Relaxed structures from a DFT study of a free-standing (111) film of 5 cation layers cut from polar orthorhombic (Pca21) HfO2; polar axis c, with 1 × (O replaced by 2 Cl) on each face per 45 Å² cell

They can include metastable forms, forms that only their symmetry keeps from distorting, and reference structures, such as a clean host or a free molecule. Many lattices were held, and may come from another functional. Learned potentials proposed many of the starting structures, and made any amorphous part.

A film (4 Cl, 20 Hf and 38 O atoms), relaxed in r2SCAN+rVV10:
62
Lattice="7.1084 0 0 3.5377 6.319 0 0 0 30.6" pbc="T T F"
Cl 5.747 4.291 7.006
Cl 8.675 5.922 7.321
O 0.973 0.26 8.146
O 3.629 2.597 8.341
Hf 3.63 4.89 8.787
Hf 1.837 1.757 9.038
O 6.923 2.531 9.062
Hf 5.181 1.54 9.175
Hf 7.072 4.597 9.172
O 8.969 3.901 9.543
O 3.433 0.296 9.684
O 5.131 4.463 9.968
O 6.343 0.021 10.135
O 1.598 1.514 11.019
O 4.646 2.065 11.025
O 7.197 4.561 11.326
Hf 3.443 0.467 11.862
Hf 5.352 3.723 12.024
O 3.346 4.448 12.017
Hf 7.068 0.239 12.087
Hf 8.772 3.373 12.096
O 6.892 2.269 12.649
O 5.378 5.77 12.664
O 5.134 0.079 12.828
O 2.878 2.016 13.141
O 8.2 4 13.941
O 5.092 3.491 14.025
O 7.155 0.209 14.291
Hf 6.976 2.431 14.816
O 3.358 0.092 14.922
Hf 8.866 5.683 14.942
Hf 3.498 2.22 15.122
Hf 5.18 5.369 15.066
O 5.37 1.425 15.647
O 3.298 4.25 15.65
O 1.55 2.009 15.778
O 6.447 3.999 16.077
O 4.678 5.96 16.931
O 8.635 5.521 16.987
O 3.558 2.151 17.29
Hf 3.396 4.422 17.785
O 6.87 2.068 17.907
Hf 5.162 1.024 17.995
Hf 1.718 1.36 18.043
Hf 7.034 4.205 18.027
O 8.859 3.449 18.448
O 6.768 6.18 18.63
O 5.077 3.865 18.743
O 10.162 6.051 19.021
O 4.627 1.496 19.877
O 1.718 1.37 20.123
O 7.043 4.137 20.236
Hf 6.878 6.294 20.748
Hf 5.187 3.251 20.782
O 3.256 3.896 20.775
Hf 10.472 6.249 20.984
Hf 8.544 3.228 21.316
O 6.697 1.903 21.484
O 5.171 5.38 21.483
O 8.644 5.61 21.485
Cl 3.449 1.668 22.647
Cl 8.006 3.607 23.594

A film (4 Cl, 20 Hf and 38 O atoms), relaxed in r2SCAN+rVV10:
62
Lattice="7.1084 0 0 3.5377 6.319 0 0 0 30.7" pbc="T T F"
Cl 8.524 3.387 7.021
Cl 4.842 6.164 7.383
O 8.673 5.829 8.355
O 3.659 2.556 8.557
Hf 3.327 4.702 8.957
Hf 1.823 1.77 9.126
O 6.863 2.464 9.069
Hf 5.181 1.337 9.262
Hf 7.144 4.583 9.276
O 3.264 0.29 9.818
O 5.128 4.434 9.853
O 8.964 3.723 9.955
O 6.676 0.03 10.21
O 1.584 1.53 11.146
O 4.706 1.969 11.129
O 7.159 4.562 11.383
Hf 3.422 0.475 11.981
Hf 5.327 3.701 12.056
O 3.372 4.432 12.082
Hf 7.116 0.257 12.215
Hf 8.767 3.373 12.198
O 6.897 2.277 12.756
O 5.38 5.748 12.774
O 5.153 0.02 12.879
O 2.879 2.027 13.239
O 8.189 4.009 14.05
O 5.095 3.482 14.083
O 7.161 0.219 14.401
Hf 6.974 2.44 14.911
O 3.36 0.096 14.991
Hf 8.869 5.687 15.028
Hf 5.186 5.355 15.142
Hf 3.502 2.227 15.217
O 5.368 1.428 15.738
O 3.307 4.254 15.733
O 1.554 2.023 15.875
O 6.428 3.999 16.172
O 4.684 5.963 17.014
O 8.633 5.518 17.07
O 3.563 2.155 17.38
Hf 3.402 4.427 17.87
O 6.871 2.071 17.997
Hf 5.164 1.023 18.083
Hf 1.72 1.362 18.126
Hf 7.037 4.207 18.119
O 8.864 3.453 18.538
O 6.773 6.183 18.717
O 5.079 3.873 18.835
O 10.163 6.052 19.106
O 4.63 1.501 19.963
O 1.719 1.371 20.209
O 7.046 4.139 20.323
Hf 6.881 6.298 20.836
Hf 5.19 3.254 20.871
O 3.261 3.899 20.87
Hf 10.476 6.251 21.071
Hf 8.548 3.229 21.402
O 6.699 1.905 21.572
O 5.175 5.383 21.571
O 8.647 5.614 21.569
Cl 3.45 1.667 22.736
Cl 8.009 3.613 23.679

A film (4 Cl, 20 Hf and 38 O atoms), relaxed in r2SCAN+rVV10:
62
Lattice="7.1084 0 0 3.5377 6.319 0 0 0 30.5" pbc="T T F"
Cl 5.675 4.825 7.007
Cl 3.489 2.487 7.382
O 0.301 0.456 8.137
O 8.632 5.613 8.055
Hf 3.446 4.89 8.735
Hf 5.373 1.147 9.031
Hf 1.625 1.652 9.027
O 6.797 2.645 8.968
Hf 7.115 4.651 9.1
O 3.305 0.398 9.524
O 9.077 3.618 9.643
O 5.026 4.626 9.897
O 9.773 6.215 10.286
O 4.647 2.051 10.792
O 1.458 1.392 10.973
O 7.207 4.605 11.198
Hf 3.46 0.48 11.754
Hf 5.316 3.699 11.874
Hf 8.756 3.347 11.993
O 3.337 4.427 12.049
Hf 7.104 0.212 12.142
O 6.876 2.286 12.557
O 5.427 5.733 12.641
O 5.101 0.139 12.802
O 2.855 1.991 13.018
O 8.176 4.021 13.828
O 5.076 3.455 13.915
O 7.15 0.221 14.245
Hf 6.955 2.449 14.728
O 3.337 0.107 14.89
Hf 8.835 5.682 14.869
Hf 3.492 2.221 15.029
Hf 5.182 5.339 14.965
O 5.365 1.429 15.577
O 3.291 4.255 15.553
O 1.539 2.049 15.683
O 6.437 4.004 15.989
O 4.667 5.968 16.831
O 8.624 5.517 16.907
O 3.551 2.162 17.193
Hf 3.392 4.431 17.69
O 6.863 2.078 17.821
Hf 5.155 1.032 17.902
Hf 1.711 1.364 17.943
Hf 7.033 4.211 17.948
O 8.858 3.455 18.368
O 6.761 6.189 18.537
O 5.071 3.876 18.652
O 10.155 6.059 18.927
O 4.615 1.511 19.781
O 1.708 1.374 20.028
O 7.036 4.146 20.144
Hf 5.18 3.26 20.691
O 3.252 3.907 20.691
Hf 6.871 6.306 20.656
Hf 10.469 6.256 20.89
Hf 8.54 3.232 21.217
O 6.688 1.911 21.388
O 5.166 5.388 21.391
O 8.637 5.623 21.385
Cl 3.438 1.675 22.555
Cl 7.997 3.619 23.493
